Relaxed surfaces of Zr5N6 (C2/m)

Miller indices refer to the conventional cell with roughly a = 5.6 Å, b = 9.7 Å, c = 5.6 Å, beta = 109.3°. A slab's termination, or an adsorbate's site, needn't be the most stable one. Unless it was free, the lattice is the bulk crystal's, which may come from another functional.

A (131) slab with O added as an adsorbate (24 N, 1 O and 20 Zr atoms), relaxed in r2SCAN with the first 22 atoms held:
45
Lattice="7.1963 0 0 2.8467 8.6447 0 0 0 22.0584" pbc="T T F"
N 5.05 0.745 6.151
N 7.911 2.182 6.372
Zr 1.545 4.382 6.399
N 6.656 4.972 6.415
N 9.152 6.583 6.421
N 5.026 8.095 6.432
Zr 2.948 1.423 6.502
Zr 5.754 2.947 6.484
N 3.577 3.463 6.474
Zr 7.091 7.146 6.459
Zr 9.968 8.627 6.472
N 1.46 4.333 8.466
N 2.8 1.484 8.616
N 5.754 2.953 8.576
N 7.16 7.149 8.567
Zr 5.023 7.842 8.587
N 2.903 8.633 8.569
Zr 7.848 2.161 8.687
Zr 3.618 3.65 8.683
Zr 6.461 5.055 8.696
Zr 9.331 6.506 8.673
N 4.301 5.739 8.765
N 5.022 7.933 10.781
Zr 2.912 1.438 10.896
N 0.706 2.056 10.94
Zr 5.776 2.838 10.897
N 3.715 3.534 10.889
Zr 7.187 7.247 10.942
Zr 2.841 8.628 10.896
N 6.405 5.1 10.988
Zr 4.251 5.729 11.027
N 2.179 6.54 11.048
N 5.012 0.716 11.109
N 2.775 1.587 12.923
N 5.935 2.958 12.998
Zr 0.743 2.103 13.065
Zr 6.567 5.048 13.104
N 6.975 0.091 13.171
N 4.3 5.507 13.166
Zr 2.233 6.525 13.161
N 7.368 7.101 13.15
Zr 4.903 0.747 13.419
Zr 3.579 3.49 13.495
N 1.464 4.285 13.517
O 4.363 2.116 14.805

A (131) slab with O added as an adsorbate (24 N, 1 O and 20 Zr atoms), relaxed in r2SCAN with the first 22 atoms held:
45
Lattice="7.1963 0 0 2.8467 8.6447 0 0 0 22.0584" pbc="T T F"
N 5.05 0.745 6.151
N 7.911 2.182 6.372
Zr 1.545 4.382 6.399
N 6.656 4.972 6.415
N 9.152 6.583 6.421
N 5.026 8.095 6.432
Zr 2.948 1.423 6.502
Zr 5.754 2.947 6.484
N 3.577 3.463 6.474
Zr 7.091 7.146 6.459
Zr 9.968 8.627 6.472
N 1.46 4.333 8.466
N 2.8 1.484 8.616
N 5.754 2.953 8.576
N 7.16 7.149 8.567
Zr 5.023 7.842 8.587
N 2.903 8.633 8.569
Zr 7.848 2.161 8.687
Zr 3.618 3.65 8.683
Zr 6.461 5.055 8.696
Zr 9.331 6.506 8.673
N 4.301 5.739 8.765
N 9.37 6.621 10.791
N 5.006 7.939 10.784
Zr 2.859 1.397 10.903
Zr 5.819 2.909 10.877
Zr 7.201 7.157 10.935
N 0.711 2.066 10.966
N 3.658 3.568 10.961
N 6.393 5.089 11.001
Zr 4.203 5.837 11.042
Zr 10.004 8.633 11.018
N 5.001 0.701 11.121
N 7.012 0.16 13.115
N 2.906 1.583 13.063
Zr 7.909 2.169 13.121
Zr 3.533 3.61 13.1
Zr 6.579 5.085 13.117
N 4.33 5.573 13.124
N 7.397 7.11 13.101
Zr 4.919 0.626 13.205
N 5.762 2.886 13.189
N 1.416 4.235 13.441
Zr 2.327 6.577 13.757
O 2.288 6.754 15.514

A (131) slab (24 N and 20 Zr atoms), relaxed in r2SCAN with the first 22 atoms held:
44
Lattice="7.1963 0 0 2.8467 8.6447 0 0 0 22.0584" pbc="T T F"
N 5.05 0.745 6.151
N 7.911 2.182 6.372
Zr 1.545 4.382 6.399
N 6.656 4.972 6.415
N 9.152 6.583 6.421
N 5.026 8.095 6.432
Zr 2.948 1.423 6.502
Zr 5.754 2.947 6.484
N 3.577 3.463 6.474
Zr 7.091 7.146 6.459
Zr 9.968 8.627 6.472
N 1.46 4.333 8.466
N 2.8 1.484 8.616
N 5.754 2.953 8.576
N 7.16 7.149 8.567
Zr 5.023 7.842 8.587
N 2.903 8.633 8.569
Zr 7.848 2.161 8.687
Zr 3.618 3.65 8.683
Zr 6.461 5.055 8.696
Zr 9.331 6.506 8.673
N 4.301 5.739 8.765
N 5.006 7.955 10.796
Zr 2.843 1.403 10.868
Zr 5.806 2.886 10.872
N 3.66 3.569 10.944
Zr 7.171 7.192 10.884
Zr 2.85 8.639 10.861
N 0.705 2.097 10.98
N 6.407 5.062 10.987
Zr 4.284 5.851 10.967
N 9.346 6.548 10.992
N 5 0.716 11.086
N 7.001 0.08 13.143
N 2.886 1.587 13.084
Zr 0.707 2.101 13.074
Zr 3.515 3.628 13.057
Zr 6.537 5.067 13.084
N 4.283 5.599 13.126
Zr 2.219 6.547 13.099
N 7.354 7.113 13.138
Zr 4.913 0.664 13.157
N 5.749 2.87 13.189
N 8.611 4.307 13.406

A (131) slab (24 N and 20 Zr atoms), relaxed in HSE06+D4 with the first 22 atoms held:
44
Lattice="7.1963 0 0 2.8467 8.6447 0 0 0 22.0584" pbc="T T F"
N 5.05 0.745 6.151
N 7.911 2.182 6.372
Zr 1.545 4.382 6.399
N 6.656 4.972 6.415
N 9.152 6.583 6.421
N 5.026 8.095 6.432
Zr 2.948 1.423 6.502
Zr 5.754 2.947 6.484
N 3.577 3.463 6.474
Zr 7.091 7.146 6.459
Zr 9.968 8.627 6.472
N 1.46 4.333 8.466
N 2.8 1.484 8.616
N 5.754 2.953 8.576
N 7.16 7.149 8.567
Zr 5.023 7.842 8.587
N 2.903 8.633 8.569
Zr 7.848 2.161 8.687
Zr 3.618 3.65 8.683
Zr 6.461 5.055 8.696
Zr 9.331 6.506 8.673
N 4.301 5.739 8.765
Zr 2.834 1.397 10.835
Zr 5.807 2.882 10.829
Zr 7.166 7.192 10.846
N 5.002 7.959 10.767
Zr 2.847 8.639 10.825
N 0.704 2.091 10.945
N 3.657 3.565 10.897
Zr 4.287 5.863 10.935
N 4.992 0.717 11.045
N 6.399 5.062 10.953
N 9.339 6.555 10.951
N 2.888 1.596 13.025
Zr 0.698 2.108 13.013
Zr 3.502 3.63 12.986
Zr 6.539 5.063 13.025
Zr 2.208 6.559 13.035
N 6.986 0.084 13.081
Zr 4.915 0.675 13.094
N 5.744 2.866 13.128
N 4.271 5.586 13.067
N 7.36 7.104 13.084
N 8.593 4.297 13.321

A (131) slab with O added as an adsorbate (24 N, 1 O and 20 Zr atoms), relaxed in HSE06+D4 with the first 22 atoms held:
45
Lattice="7.1963 0 0 2.8467 8.6447 0 0 0 22.0584" pbc="T T F"
N 5.05 0.745 6.151
N 7.911 2.182 6.372
Zr 1.545 4.382 6.399
N 6.656 4.972 6.415
N 9.152 6.583 6.421
N 5.026 8.095 6.432
Zr 2.948 1.423 6.502
Zr 5.754 2.947 6.484
N 3.577 3.463 6.474
Zr 7.091 7.146 6.459
Zr 9.968 8.627 6.472
N 1.46 4.333 8.466
N 2.8 1.484 8.616
N 5.754 2.953 8.576
N 7.16 7.149 8.567
Zr 5.023 7.842 8.587
N 2.903 8.633 8.569
Zr 7.848 2.161 8.687
Zr 3.618 3.65 8.683
Zr 6.461 5.055 8.696
Zr 9.331 6.506 8.673
N 4.301 5.739 8.765
N 5.024 7.932 10.751
Zr 2.913 1.424 10.859
N 0.704 2.049 10.896
Zr 5.769 2.821 10.857
N 3.717 3.525 10.866
N 6.408 5.105 10.948
Zr 7.189 7.253 10.903
Zr 10.035 8.629 10.853
Zr 4.262 5.739 10.991
N 2.184 6.544 11.005
N 5.01 0.714 11.07
N 2.758 1.584 12.865
N 5.954 2.966 12.932
Zr 0.744 2.096 12.999
Zr 6.596 5.033 13.035
N 6.966 0.095 13.115
N 4.291 5.504 13.1
Zr 2.233 6.537 13.097
N 7.382 7.089 13.087
Zr 4.911 0.749 13.351
Zr 3.577 3.492 13.379
N 1.46 4.282 13.423
O 4.365 2.131 14.694

A (131) slab with O added as an adsorbate (24 N, 1 O and 20 Zr atoms), relaxed in HSE06+D4 with the first 22 atoms held:
45
Lattice="7.1963 0 0 2.8467 8.6447 0 0 0 22.0584" pbc="T T F"
N 5.05 0.745 6.151
N 7.911 2.182 6.372
Zr 1.545 4.382 6.399
N 6.656 4.972 6.415
N 9.152 6.583 6.421
N 5.026 8.095 6.432
Zr 2.948 1.423 6.502
Zr 5.754 2.947 6.484
N 3.577 3.463 6.474
Zr 7.091 7.146 6.459
Zr 9.968 8.627 6.472
N 1.46 4.333 8.466
N 2.8 1.484 8.616
N 5.754 2.953 8.576
N 7.16 7.149 8.567
Zr 5.023 7.842 8.587
N 2.903 8.633 8.569
Zr 7.848 2.161 8.687
Zr 3.618 3.65 8.683
Zr 6.461 5.055 8.696
Zr 9.331 6.506 8.673
N 4.301 5.739 8.765
N 5.008 7.937 10.748
Zr 5.824 2.916 10.831
N 9.368 6.628 10.759
Zr 2.859 1.391 10.862
N 0.709 2.054 10.929
N 3.659 3.562 10.917
Zr 7.193 7.152 10.905
N 6.389 5.092 10.966
Zr 4.208 5.834 11.003
Zr 9.994 8.635 10.973
N 4.996 0.696 11.078
N 2.906 1.591 13.002
Zr 3.55 3.599 13.036
N 7.397 7.111 13.044
N 7.001 0.169 13.052
Zr 4.926 0.628 13.141
Zr 7.909 2.173 13.054
N 5.753 2.884 13.141
Zr 6.587 5.071 13.057
N 4.314 5.56 13.059
N 1.4 4.226 13.354
Zr 2.317 6.568 13.677
O 2.288 6.718 15.424
